Relaxed structures from a DFT study of an adlayer of CN on Si-terminated IrSi(011) (axes b < a < c)

They can include metastable forms and reference structures, such as a clean host or a free molecule. Learned potentials proposed many of the starting structures, and made any amorphous part.

A slab (C13Ir48N13Si48), relaxed in rev-vdW-DF2 with the first 48 atoms held:
122
Lattice="13.176 0 0 -5.5698 11.9409 0 0 0 25" pbc="T T F"
Si 6.923 2.416 6
Si -0.296 2.818 6
Si 2.237 5.401 6
Si 8.194 5.803 6
Si -2.449 8.386 6
Si 3.507 8.788 6
Si 6.04 11.371 6
Si -1.179 11.774 6
Ir 0.398 0.6 6.788
Ir 4.62 2.107 6.788
Ir 8.888 3.585 6.788
Ir -0.066 5.092 6.788
Ir 4.201 6.571 6.788
Ir 8.423 8.078 6.788
Ir -0.485 9.556 6.788
Ir 3.737 11.063 6.788
Ir 6.696 0.194 7.05
Ir 10.963 1.672 7.05
Ir 2.009 3.179 7.05
Ir 6.277 4.657 7.05
Ir -2.677 6.164 7.05
Ir 1.59 7.643 7.05
Ir 5.812 9.15 7.05
Ir -3.096 10.628 7.05
Si 2.703 0.961 7.837
Si 8.66 1.364 7.837
Si 11.193 3.947 7.837
Si 3.973 4.349 7.837
Si 6.506 6.932 7.837
Si -0.713 7.334 7.837
Si 1.82 9.917 7.837
Si 7.777 10.319 7.837
Si 12.434 0.724 8.916
Si 5.215 1.126 8.916
Si 7.747 3.709 8.916
Si 0.528 4.111 8.916
Si 3.061 6.694 8.916
Si 9.018 7.096 8.916
Si -1.625 9.68 8.916
Si 4.331 10.082 8.916
Ir 10.131 0.415 9.704
Ir 1.222 1.894 9.704
Ir 5.444 3.401 9.704
Ir 9.712 4.879 9.704
Ir 0.758 6.386 9.704
Ir 5.025 7.864 9.704
Ir -3.929 9.371 9.704
Ir 0.339 10.849 9.704
Ir 7.504 1.482 9.894
Ir 11.751 2.917 9.897
Ir 2.805 4.428 9.918
Ir 7.104 5.939 9.901
Ir -1.871 7.455 9.898
Ir 2.382 8.886 9.905
Ir -2.253 11.914 9.917
Ir 6.65 10.454 10.018
Si -1.204 5.238 10.639
Si 4.819 5.601 10.639
Si 2.597 11.203 10.641
Si 9.419 2.691 10.741
Si 0.055 8.651 10.749
Si -4.497 11.576 10.653
Si 3.576 2.234 10.757
Si 7.37 8.193 10.76
Si -0.067 1.94 11.782
Si 6.039 2.332 11.791
Si 8.488 4.948 11.796
Si 1.312 5.235 11.803
Si 3.757 7.894 11.8
Si -3.365 8.29 11.8
Si -0.887 10.905 11.803
Si 5.07 11.195 11.805
Ir 6.748 0.092 12.442
Ir 10.749 1.6 12.447
Ir 1.989 2.963 12.507
Ir 6.156 4.661 12.464
Ir -2.632 6.069 12.461
Ir 1.422 7.554 12.477
Ir 5.809 8.953 12.525
Ir -3.242 10.63 12.503
Ir -0.605 4.204 12.592
Ir 3.612 5.718 12.578
Ir 3.186 10.162 12.606
Ir 7.3 11.692 12.66
Ir 4.173 1.233 12.966
Ir 8.278 2.795 12.996
Ir 7.941 7.175 12.978
Ir -1.078 8.762 12.991
Si 8.88 0.414 13.624
Si 1.836 0.756 13.646
Si -0.47 6.385 13.607
Si 5.523 6.729 13.623
Si 0.462 10.383 14.05
C 11.023 2.522 14.089
Si 4.977 3.3 14.061
Si 9.768 4.473 14.066
C 1.726 8.418 14.129
Si 8.812 9.197 14.123
C 2.661 3.616 14.152
C 6.48 9.396 14.238
C 12.46 0.341 14.503
C 4.591 0.238 14.587
C 7.211 2.727 14.615
C 8.292 6.202 14.62
C -2.113 8.646 14.628
N 10.952 3.394 14.931
N 3.504 3.928 14.967
N 1.655 9.311 14.951
N 7.319 9.557 15.097
N 6.217 2.821 15.288
N 8.8 5.356 15.312
N -3.099 8.704 15.316
N -0.483 11.322 15.272
C 8.978 0.215 15.447
C -0.205 6.167 15.415
C 5.225 6.83 15.435
C 1.863 0.857 15.486
N 12.144 0.638 15.594
N 8.89 0.045 16.598
N 2.107 0.917 16.625
N -0.029 5.989 16.554
N 4.987 6.86 16.577

A slab (C13Ir48N13Si48), relaxed in rev-vdW-DF2 with the first 48 atoms held:
122
Lattice="13.176 0 0 -5.5698 11.9409 0 0 0 25" pbc="T T F"
Si 6.923 2.416 6
Si -0.296 2.818 6
Si 2.237 5.401 6
Si 8.194 5.803 6
Si -2.449 8.386 6
Si 3.507 8.788 6
Si 6.04 11.371 6
Si -1.179 11.774 6
Ir 0.398 0.6 6.788
Ir 4.62 2.107 6.788
Ir 8.888 3.585 6.788
Ir -0.066 5.092 6.788
Ir 4.201 6.571 6.788
Ir 8.423 8.078 6.788
Ir -0.485 9.556 6.788
Ir 3.737 11.063 6.788
Ir 6.696 0.194 7.05
Ir 10.963 1.672 7.05
Ir 2.009 3.179 7.05
Ir 6.277 4.657 7.05
Ir -2.677 6.164 7.05
Ir 1.59 7.643 7.05
Ir 5.812 9.15 7.05
Ir -3.096 10.628 7.05
Si 2.703 0.961 7.837
Si 8.66 1.364 7.837
Si 11.193 3.947 7.837
Si 3.973 4.349 7.837
Si 6.506 6.932 7.837
Si -0.713 7.334 7.837
Si 1.82 9.917 7.837
Si 7.777 10.319 7.837
Si 12.434 0.724 8.916
Si 5.215 1.126 8.916
Si 7.747 3.709 8.916
Si 0.528 4.111 8.916
Si 3.061 6.694 8.916
Si 9.018 7.096 8.916
Si -1.625 9.68 8.916
Si 4.331 10.082 8.916
Ir 10.131 0.415 9.704
Ir 1.222 1.894 9.704
Ir 5.444 3.401 9.704
Ir 9.712 4.879 9.704
Ir 0.758 6.386 9.704
Ir 5.025 7.864 9.704
Ir -3.929 9.371 9.704
Ir 0.339 10.849 9.704
Ir -2.253 11.916 9.839
Ir 7.516 1.492 9.913
Ir 11.763 2.928 9.901
Ir 2.819 4.451 9.933
Ir 7.099 5.943 9.909
Ir -1.85 7.468 9.899
Ir 2.411 8.917 9.989
Ir 6.638 10.438 10.044
Si -4.54 11.619 10.618
Si 9.451 2.682 10.744
Si -1.191 5.243 10.655
Si 4.805 5.613 10.691
Si 2.6 11.227 10.729
Si 3.592 2.219 10.765
Si 7.32 8.195 10.752
Si 0.072 8.636 10.838
Si -0.008 1.963 11.8
Si 6.058 2.343 11.806
Si 8.503 4.951 11.795
Si 1.298 5.333 11.794
Si -3.321 8.31 11.78
Si -0.793 10.938 11.822
Si 5.071 11.178 11.846
Si 3.891 7.937 11.854
Ir -3.128 10.755 12.305
Ir 10.838 1.57 12.442
Ir -2.609 6.103 12.436
Ir 2.035 3.084 12.5
Ir 6.178 4.659 12.475
Ir 6.753 0.115 12.551
Ir -0.584 4.251 12.632
Ir 1.464 7.512 12.592
Ir 3.675 5.78 12.704
Ir 7.354 11.551 12.716
Ir 5.851 9.049 12.799
Ir 3.169 10.08 12.75
Ir 7.914 7.147 12.924
Ir 4.207 1.299 13.029
Ir 8.342 2.798 12.987
Ir -1.129 8.799 13.106
Si 1.895 0.876 13.477
Si 8.313 9.425 13.549
Si 8.934 0.441 13.642
Si -0.496 6.472 13.669
Si 5.598 6.762 13.726
Si 9.862 4.453 14.039
C 11.131 2.489 14.07
Si 5.039 3.334 14.118
C 2.711 3.643 14.184
Si 0.311 10.429 14.223
C 2.196 6.918 14.337
C 0.172 0.265 14.506
C -2.529 9.029 14.476
C 2.427 9.648 14.509
C 7.29 2.761 14.62
C 8.404 6.235 14.58
C 4.491 0.339 14.688
C 5.671 9.459 14.716
N 11.066 3.367 14.906
N -3.626 9.263 14.921
N 3.546 3.814 15.045
N 1.04 0.821 15.148
N 6.31 2.859 15.312
N 8.94 5.402 15.264
N 1.551 9.745 15.334
N 2.562 6.597 15.411
N -0.703 11.392 15.402
C 9.192 0.432 15.463
C -0.553 6.215 15.49
C 5.596 6.521 15.55
N 5.68 9.761 15.848
N 9.305 0.551 16.617
N -0.762 6.022 16.621
N 5.724 6.179 16.657

A slab (C14Ir48N14Si48), relaxed in rev-vdW-DF2 with the first 48 atoms held:
124
Lattice="13.176 0 0 -5.5698 11.9409 0 0 0 25" pbc="T T F"
Si 6.923 2.416 6
Si -0.296 2.818 6
Si 2.237 5.401 6
Si 8.194 5.803 6
Si -2.449 8.386 6
Si 3.507 8.788 6
Si 6.04 11.371 6
Si -1.179 11.774 6
Ir 0.398 0.6 6.788
Ir 4.62 2.107 6.788
Ir 8.888 3.585 6.788
Ir -0.066 5.092 6.788
Ir 4.201 6.571 6.788
Ir 8.423 8.078 6.788
Ir -0.485 9.556 6.788
Ir 3.737 11.063 6.788
Ir 6.696 0.194 7.05
Ir 10.963 1.672 7.05
Ir 2.009 3.179 7.05
Ir 6.277 4.657 7.05
Ir -2.677 6.164 7.05
Ir 1.59 7.643 7.05
Ir 5.812 9.15 7.05
Ir -3.096 10.628 7.05
Si 2.703 0.961 7.837
Si 8.66 1.364 7.837
Si 11.193 3.947 7.837
Si 3.973 4.349 7.837
Si 6.506 6.932 7.837
Si -0.713 7.334 7.837
Si 1.82 9.917 7.837
Si 7.777 10.319 7.837
Si 12.434 0.724 8.916
Si 5.215 1.126 8.916
Si 7.747 3.709 8.916
Si 0.528 4.111 8.916
Si 3.061 6.694 8.916
Si 9.018 7.096 8.916
Si -1.625 9.68 8.916
Si 4.331 10.082 8.916
Ir 10.131 0.415 9.704
Ir 1.222 1.894 9.704
Ir 5.444 3.401 9.704
Ir 9.712 4.879 9.704
Ir 0.758 6.386 9.704
Ir 5.025 7.864 9.704
Ir -3.929 9.371 9.704
Ir 0.339 10.849 9.704
Ir 7.508 1.489 9.897
Ir 2.809 4.438 9.908
Ir 7.1 5.936 9.913
Ir -1.863 7.471 9.908
Ir 6.605 10.399 9.901
Ir -2.265 11.911 9.904
Ir -1.386 2.98 10.01
Ir 2.393 8.908 9.982
Si -1.209 5.295 10.642
Si -4.556 11.565 10.641
Si 3.578 2.229 10.72
Si 9.438 2.682 10.749
Si 4.808 5.592 10.688
Si 7.378 8.196 10.739
Si 2.604 11.228 10.677
Si 0.071 8.643 10.832
Si -0.043 1.871 11.803
Si 6.027 2.318 11.79
Si 8.487 4.932 11.793
Si 1.324 5.266 11.766
Si 3.739 7.856 11.803
Si -3.332 8.286 11.803
Si -0.878 10.9 11.803
Si 5.101 11.2 11.803
Ir 2.034 2.975 12.439
Ir 6.73 0.069 12.466
Ir 10.777 1.564 12.497
Ir 6.172 4.65 12.498
Ir -2.606 6.033 12.463
Ir 5.81 8.952 12.462
Ir -3.206 10.617 12.45
Ir 1.403 7.407 12.634
Ir 7.422 11.665 12.595
Ir -0.542 4.095 12.658
Ir 3.663 5.739 12.697
Ir 3.166 10.037 12.67
Ir 4.146 1.214 12.937
Ir 8.282 2.777 12.96
Ir 7.96 7.193 12.967
Ir -1.059 8.791 13.063
Si 8.87 0.396 13.592
Si 1.741 0.764 13.608
Si -0.58 6.471 13.716
Si 5.592 6.764 13.67
Si 5.056 3.239 14.078
C 2.747 3.531 14.119
Si 9.764 4.409 14.101
Si 8.781 9.275 14.05
C 6.467 9.608 14.109
C 10.912 2.366 14.206
Si 0.356 10.419 14.171
C 2.15 6.844 14.376
C 0.186 3.985 14.491
C 2.483 9.623 14.45
C 4.448 0.268 14.598
C 7.262 2.648 14.61
C 8.327 6.212 14.598
C -2.177 8.728 14.654
N 7.301 9.925 14.932
N 3.577 3.745 14.974
N 10.725 3.202 15.061
N 6.278 2.719 15.3
N 8.794 5.351 15.296
N -3.19 8.805 15.301
N 1.602 9.732 15.27
N -0.68 11.369 15.332
C 9.172 0.268 15.405
C 1.532 0.779 15.432
N 2.536 6.524 15.442
C -0.737 6.404 15.55
C 5.527 6.932 15.5
N 0.6 3.806 15.575
N 9.39 0.201 16.548
N 1.422 0.626 16.583
N -1.046 6.499 16.67
N 5.635 7.049 16.655

A slab (C14Ir48N14Si48), relaxed in rev-vdW-DF2 with the first 48 atoms held:
124
Lattice="13.176 0 0 -5.5698 11.9409 0 0 0 25" pbc="T T F"
Si 6.923 2.416 6
Si -0.296 2.818 6
Si 2.237 5.401 6
Si 8.194 5.803 6
Si -2.449 8.386 6
Si 3.507 8.788 6
Si 6.04 11.371 6
Si -1.179 11.774 6
Ir 0.398 0.6 6.788
Ir 4.62 2.107 6.788
Ir 8.888 3.585 6.788
Ir -0.066 5.092 6.788
Ir 4.201 6.571 6.788
Ir 8.423 8.078 6.788
Ir -0.485 9.556 6.788
Ir 3.737 11.063 6.788
Ir 6.696 0.194 7.05
Ir 10.963 1.672 7.05
Ir 2.009 3.179 7.05
Ir 6.277 4.657 7.05
Ir -2.677 6.164 7.05
Ir 1.59 7.643 7.05
Ir 5.812 9.15 7.05
Ir -3.096 10.628 7.05
Si 2.703 0.961 7.837
Si 8.66 1.364 7.837
Si 11.193 3.947 7.837
Si 3.973 4.349 7.837
Si 6.506 6.932 7.837
Si -0.713 7.334 7.837
Si 1.82 9.917 7.837
Si 7.777 10.319 7.837
Si 12.434 0.724 8.916
Si 5.215 1.126 8.916
Si 7.747 3.709 8.916
Si 0.528 4.111 8.916
Si 3.061 6.694 8.916
Si 9.018 7.096 8.916
Si -1.625 9.68 8.916
Si 4.331 10.082 8.916
Ir 10.131 0.415 9.704
Ir 1.222 1.894 9.704
Ir 5.444 3.401 9.704
Ir 9.712 4.879 9.704
Ir 0.758 6.386 9.704
Ir 5.025 7.864 9.704
Ir -3.929 9.371 9.704
Ir 0.339 10.849 9.704
Ir 7.505 1.486 9.892
Ir 11.753 2.916 9.894
Ir 2.809 4.447 9.929
Ir 7.099 5.939 9.91
Ir -1.864 7.457 9.891
Ir -2.248 11.92 9.928
Ir 2.391 8.901 9.978
Ir 6.651 10.458 10.012
Si -1.195 5.24 10.635
Si 3.566 2.253 10.736
Si 9.423 2.694 10.729
Si 4.812 5.596 10.677
Si 2.603 11.221 10.674
Si -4.493 11.573 10.655
Si 7.372 8.201 10.753
Si 0.057 8.633 10.822
Si -0.066 1.945 11.783
Si 6.04 2.315 11.785
Si 8.481 4.945 11.787
Si 1.287 5.26 11.789
Si 3.744 7.867 11.803
Si -3.345 8.295 11.8
Si -0.886 10.868 11.816
Si 5.049 11.176 11.803
Ir 6.727 0.062 12.448
Ir 10.737 1.577 12.423
Ir -2.633 6.07 12.424
Ir 1.986 2.985 12.502
Ir 6.157 4.642 12.482
Ir 5.813 8.936 12.512
Ir -3.24 10.62 12.513
Ir -0.616 4.203 12.596
Ir 1.428 7.443 12.583
Ir 7.291 11.69 12.643
Ir 3.653 5.735 12.671
Ir 3.156 10.042 12.687
Ir 4.155 1.222 12.912
Ir 8.285 2.802 12.97
Ir 7.947 7.165 12.957
Ir -1.059 8.759 13.075
Si 8.853 0.425 13.598
Si 1.82 0.762 13.626
Si -0.516 6.382 13.663
Si 5.578 6.719 13.68
Si 9.79 4.468 14.047
C 11.023 2.492 14.068
Si 4.989 3.255 14.068
Si 8.817 9.19 14.125
C 2.673 3.558 14.172
C 6.483 9.396 14.223
Si 0.366 10.4 14.161
C 2.139 6.873 14.34
C 12.468 0.337 14.489
C 2.48 9.627 14.471
C 4.489 0.274 14.572
C 7.233 2.701 14.599
C 8.326 6.196 14.594
C -2.128 8.627 14.686
N 10.961 3.372 14.9
N 3.522 3.776 15.007
N 7.318 9.568 15.081
N 6.239 2.764 15.275
N 8.832 5.354 15.292
N -3.134 8.681 15.343
N 1.595 9.718 15.287
N -0.653 11.375 15.313
C 9.021 0.356 15.428
N 2.501 6.542 15.411
C 1.848 0.869 15.466
C -0.578 6.115 15.482
C 5.511 6.787 15.516
N 12.159 0.638 15.581
N 9.014 0.354 16.593
N 2.085 0.928 16.606
N -0.794 5.914 16.61
N 5.596 6.782 16.678

A slab (C14Ir48N14Si48), relaxed in rev-vdW-DF2 with the first 48 atoms held:
124
Lattice="13.176 0 0 -5.5698 11.9409 0 0 0 25" pbc="T T F"
Si 6.923 2.416 6
Si -0.296 2.818 6
Si 2.237 5.401 6
Si 8.194 5.803 6
Si -2.449 8.386 6
Si 3.507 8.788 6
Si 6.04 11.371 6
Si -1.179 11.774 6
Ir 0.398 0.6 6.788
Ir 4.62 2.107 6.788
Ir 8.888 3.585 6.788
Ir -0.066 5.092 6.788
Ir 4.201 6.571 6.788
Ir 8.423 8.078 6.788
Ir -0.485 9.556 6.788
Ir 3.737 11.063 6.788
Ir 6.696 0.194 7.05
Ir 10.963 1.672 7.05
Ir 2.009 3.179 7.05
Ir 6.277 4.657 7.05
Ir -2.677 6.164 7.05
Ir 1.59 7.643 7.05
Ir 5.812 9.15 7.05
Ir -3.096 10.628 7.05
Si 2.703 0.961 7.837
Si 8.66 1.364 7.837
Si 11.193 3.947 7.837
Si 3.973 4.349 7.837
Si 6.506 6.932 7.837
Si -0.713 7.334 7.837
Si 1.82 9.917 7.837
Si 7.777 10.319 7.837
Si 12.434 0.724 8.916
Si 5.215 1.126 8.916
Si 7.747 3.709 8.916
Si 0.528 4.111 8.916
Si 3.061 6.694 8.916
Si 9.018 7.096 8.916
Si -1.625 9.68 8.916
Si 4.331 10.082 8.916
Ir 10.131 0.415 9.704
Ir 1.222 1.894 9.704
Ir 5.444 3.401 9.704
Ir 9.712 4.879 9.704
Ir 0.758 6.386 9.704
Ir 5.025 7.864 9.704
Ir -3.929 9.371 9.704
Ir 0.339 10.849 9.704
Ir 7.507 1.48 9.895
Ir 2.801 4.419 9.903
Ir 7.103 5.935 9.899
Ir -1.871 7.469 9.914
Ir 2.382 8.883 9.91
Ir -2.259 11.91 9.91
Ir 11.784 2.976 10
Ir 6.64 10.443 10.012
Si -1.222 5.289 10.644
Si 4.811 5.6 10.633
Si 2.597 11.199 10.636
Si -4.509 11.57 10.642
Si 3.587 2.226 10.742
Si 9.427 2.686 10.744
Si 0.069 8.659 10.748
Si 7.367 8.19 10.751
Si -0.077 1.864 11.78
Si 6.032 2.314 11.782
Si 8.479 4.923 11.789
Si 1.328 5.206 11.783
Si 3.732 7.869 11.801
Si -3.374 8.267 11.797
Si -0.9 10.912 11.789
Si 5.066 11.172 11.806
Ir 6.743 0.071 12.431
Ir 6.15 4.65 12.449
Ir 10.713 1.572 12.476
Ir 2.013 2.904 12.46
Ir -2.62 6.022 12.487
Ir 1.379 7.507 12.493
Ir 5.795 8.918 12.517
Ir -3.26 10.623 12.475
Ir 3.6 5.694 12.576
Ir 3.178 10.134 12.592
Ir -0.557 4.064 12.652
Ir 7.287 11.66 12.671
Ir 4.183 1.208 12.96
Ir 8.239 2.769 12.96
Ir 7.948 7.16 12.955
Ir -1.104 8.775 12.952
Si 8.849 0.37 13.624
Si 1.839 0.721 13.65
Si -0.545 6.438 13.631
Si 5.519 6.701 13.613
Si 0.452 10.371 14.04
Si 5.04 3.27 14.057
C 2.733 3.567 14.096
Si 9.69 4.45 14.11
C 1.706 8.396 14.13
Si 8.793 9.196 14.104
C 10.834 2.425 14.179
C 6.462 9.373 14.227
C 12.432 0.322 14.508
C 0.145 3.923 14.497
C 4.584 0.219 14.586
C 7.227 2.667 14.611
C 8.231 6.203 14.618
C -2.136 8.673 14.596
N 3.56 3.878 14.926
N 1.647 9.3 14.939
N 10.638 3.241 15.05
N 7.302 9.545 15.083
N 6.245 2.769 15.304
N 8.704 5.351 15.324
N -3.113 8.724 15.295
N -0.491 11.299 15.268
C 8.929 0.186 15.448
C 5.232 6.804 15.427
C 1.864 0.753 15.488
C -0.437 6.497 15.47
N 12.108 0.621 15.596
N 0.554 3.748 15.583
N 8.83 0.019 16.598
N 2.112 0.686 16.626
N -0.454 6.737 16.61
N 5.006 6.837 16.57

A slab (C14Ir48N14Si48), relaxed in rev-vdW-DF2 with the first 48 atoms held:
124
Lattice="13.176 0 0 -5.5698 11.9409 0 0 0 25" pbc="T T F"
Si 6.923 2.416 6
Si -0.296 2.818 6
Si 2.237 5.401 6
Si 8.194 5.803 6
Si -2.449 8.386 6
Si 3.507 8.788 6
Si 6.04 11.371 6
Si -1.179 11.774 6
Ir 0.398 0.6 6.788
Ir 4.62 2.107 6.788
Ir 8.888 3.585 6.788
Ir -0.066 5.092 6.788
Ir 4.201 6.571 6.788
Ir 8.423 8.078 6.788
Ir -0.485 9.556 6.788
Ir 3.737 11.063 6.788
Ir 6.696 0.194 7.05
Ir 10.963 1.672 7.05
Ir 2.009 3.179 7.05
Ir 6.277 4.657 7.05
Ir -2.677 6.164 7.05
Ir 1.59 7.643 7.05
Ir 5.812 9.15 7.05
Ir -3.096 10.628 7.05
Si 2.703 0.961 7.837
Si 8.66 1.364 7.837
Si 11.193 3.947 7.837
Si 3.973 4.349 7.837
Si 6.506 6.932 7.837
Si -0.713 7.334 7.837
Si 1.82 9.917 7.837
Si 7.777 10.319 7.837
Si 12.434 0.724 8.916
Si 5.215 1.126 8.916
Si 7.747 3.709 8.916
Si 0.528 4.111 8.916
Si 3.061 6.694 8.916
Si 9.018 7.096 8.916
Si -1.625 9.68 8.916
Si 4.331 10.082 8.916
Ir 10.131 0.415 9.704
Ir 1.222 1.894 9.704
Ir 5.444 3.401 9.704
Ir 9.712 4.879 9.704
Ir 0.758 6.386 9.704
Ir 5.025 7.864 9.704
Ir -3.929 9.371 9.704
Ir 0.339 10.849 9.704
Ir 7.501 1.478 9.889
Ir 11.747 2.906 9.889
Ir 7.116 5.944 9.914
Ir -1.872 7.449 9.889
Ir 2.375 8.877 9.889
Ir -2.257 11.914 9.914
Ir 2.842 4.48 10.024
Ir 6.645 10.45 10.024
Si -1.203 5.224 10.634
Si 4.869 5.607 10.643
Si 2.601 11.195 10.634
Si -4.504 11.577 10.643
Si 9.418 2.687 10.731
Si 0.045 8.657 10.731
Si 3.567 2.236 10.764
Si 7.37 8.206 10.764
Si -0.084 1.927 11.78
Si 6.02 2.309 11.784
Si 8.472 4.926 11.791
Si 1.258 5.185 11.808
Si 3.719 7.898 11.78
Si -3.353 8.279 11.784
Si -0.901 10.897 11.791
Si 5.061 11.155 11.808
Ir 6.74 0.082 12.425
Ir 10.724 1.567 12.432
Ir -2.633 6.052 12.425
Ir 1.351 7.538 12.432
Ir 6.114 4.645 12.48
Ir -3.259 10.616 12.48
Ir 1.977 2.915 12.551
Ir -0.636 4.169 12.604
Ir 3.483 5.709 12.649
Ir 5.78 8.886 12.551
Ir 3.167 10.14 12.604
Ir 7.286 11.679 12.649
Ir 4.164 1.192 12.943
Ir 7.967 7.163 12.943
Ir 8.267 2.793 12.974
Ir -1.106 8.763 12.974
Si 8.859 0.398 13.611
Si -0.514 6.368 13.611
Si 1.821 0.698 13.658
Si 5.624 6.668 13.658
Si 9.782 4.458 14.04
Si 0.408 10.428 14.04
C 11.023 2.495 14.067
Si 5.003 3.217 14.11
C 1.651 8.465 14.067
Si 8.806 9.187 14.11
C 2.668 3.407 14.245
C 6.471 9.377 14.245
C 12.449 0.341 14.489
C 3.076 6.311 14.489
C 4.535 0.225 14.59
C 7.247 2.672 14.618
C 8.338 6.195 14.59
C -2.126 8.642 14.618
N 10.97 3.381 14.896
N 1.597 9.351 14.896
N 3.516 3.594 15.087
N 7.319 9.565 15.087
N 6.262 2.729 15.308
N 8.836 5.35 15.289
N -3.111 8.7 15.308
N -0.537 11.32 15.289
C 8.963 0.206 15.434
C -0.41 6.176 15.434
C 1.856 0.701 15.5
C 5.659 6.671 15.5
N 12.133 0.652 15.577
N 2.76 6.622 15.576
N 8.888 0.042 16.586
N 2.086 0.645 16.642
N -0.485 6.012 16.586
N 5.889 6.614 16.642

A slab (C16Ir48N16Si48), relaxed in rev-vdW-DF2 with the first 48 atoms held:
128
Lattice="13.176 0 0 -5.5698 11.9409 0 0 0 25" pbc="T T F"
Si 6.923 2.416 6
Si -0.296 2.818 6
Si 2.237 5.401 6
Si 8.194 5.803 6
Si -2.449 8.386 6
Si 3.507 8.788 6
Si 6.04 11.371 6
Si -1.179 11.774 6
Ir 0.398 0.6 6.788
Ir 4.62 2.107 6.788
Ir 8.888 3.585 6.788
Ir -0.066 5.092 6.788
Ir 4.201 6.571 6.788
Ir 8.423 8.078 6.788
Ir -0.485 9.556 6.788
Ir 3.737 11.063 6.788
Ir 6.696 0.194 7.05
Ir 10.963 1.672 7.05
Ir 2.009 3.179 7.05
Ir 6.277 4.657 7.05
Ir -2.677 6.164 7.05
Ir 1.59 7.643 7.05
Ir 5.812 9.15 7.05
Ir -3.096 10.628 7.05
Si 2.703 0.961 7.837
Si 8.66 1.364 7.837
Si 11.193 3.947 7.837
Si 3.973 4.349 7.837
Si 6.506 6.932 7.837
Si -0.713 7.334 7.837
Si 1.82 9.917 7.837
Si 7.777 10.319 7.837
Si 12.434 0.724 8.916
Si 5.215 1.126 8.916
Si 7.747 3.709 8.916
Si 0.528 4.111 8.916
Si 3.061 6.694 8.916
Si 9.018 7.096 8.916
Si -1.625 9.68 8.916
Si 4.331 10.082 8.916
Ir 10.131 0.415 9.704
Ir 1.222 1.894 9.704
Ir 5.444 3.401 9.704
Ir 9.712 4.879 9.704
Ir 0.758 6.386 9.704
Ir 5.025 7.864 9.704
Ir -3.929 9.371 9.704
Ir 0.339 10.849 9.704
Ir 7.518 1.486 9.967
Ir 11.787 2.964 9.968
Ir 2.832 4.471 9.967
Ir 7.1 5.949 9.968
Ir -1.855 7.457 9.967
Ir 2.414 8.934 9.968
Ir 6.635 10.442 9.967
Ir -2.273 11.92 9.968
Si 3.53 2.261 10.726
Si 9.488 2.662 10.726
Si -1.157 5.247 10.725
Si 4.802 5.647 10.726
Si 7.333 8.232 10.726
Si 0.115 8.633 10.726
Si 2.647 11.217 10.726
Si -4.571 11.618 10.726
Si 0.122 2.063 11.82
Si 6.063 2.475 11.819
Si 8.611 5.048 11.82
Si 1.377 5.461 11.82
Si 3.925 8.033 11.82
Si -3.309 8.446 11.819
Si -0.761 11.019 11.819
Si 5.18 11.431 11.82
Ir 6.733 0.272 12.637
Ir 11.018 1.738 12.638
Ir 2.046 3.257 12.636
Ir 6.331 4.723 12.638
Ir -2.64 6.242 12.636
Ir 1.645 7.708 12.638
Ir 5.849 9.227 12.637
Ir -3.041 10.694 12.638
Ir 4.125 1.336 12.796
Ir 8.399 2.811 12.797
Ir -0.561 4.321 12.796
Ir 3.713 5.797 12.797
Ir 7.928 7.306 12.796
Ir -0.974 8.782 12.797
Ir 3.242 10.291 12.796
Ir 7.516 11.767 12.797
Si 8.998 0.616 13.688
Si 1.883 0.952 13.688
Si 4.311 3.601 13.688
Si 10.373 3.937 13.688
Si -0.375 6.586 13.688
Si 5.686 6.922 13.689
Si 8.114 9.572 13.688
Si 1 9.907 13.689
C 5.727 0.546 14.31
C 11.692 0.943 14.311
C 1.041 3.532 14.31
C 7.005 3.928 14.311
C 9.53 6.517 14.31
C 2.319 6.913 14.311
C 4.843 9.502 14.31
C -2.368 9.898 14.311
N 12.143 0.255 15.167
N 4.913 0.664 15.166
N 7.456 3.24 15.168
N 0.227 3.65 15.166
N 2.77 6.226 15.168
N 8.716 6.635 15.166
N -1.917 9.21 15.167
N 4.029 9.619 15.166
C 8.991 0.6 15.509
C 1.872 0.94 15.51
C 4.304 3.585 15.51
C 10.362 3.925 15.51
C -0.382 6.57 15.509
C 5.675 6.91 15.51
C 8.108 9.556 15.51
C 0.988 9.895 15.51
N 8.906 0.593 16.672
N 1.902 0.86 16.672
N 4.219 3.579 16.672
N 10.391 3.845 16.672
N -0.468 6.564 16.672
N 5.705 6.831 16.673
N 8.024 9.55 16.672
N 1.018 9.816 16.673
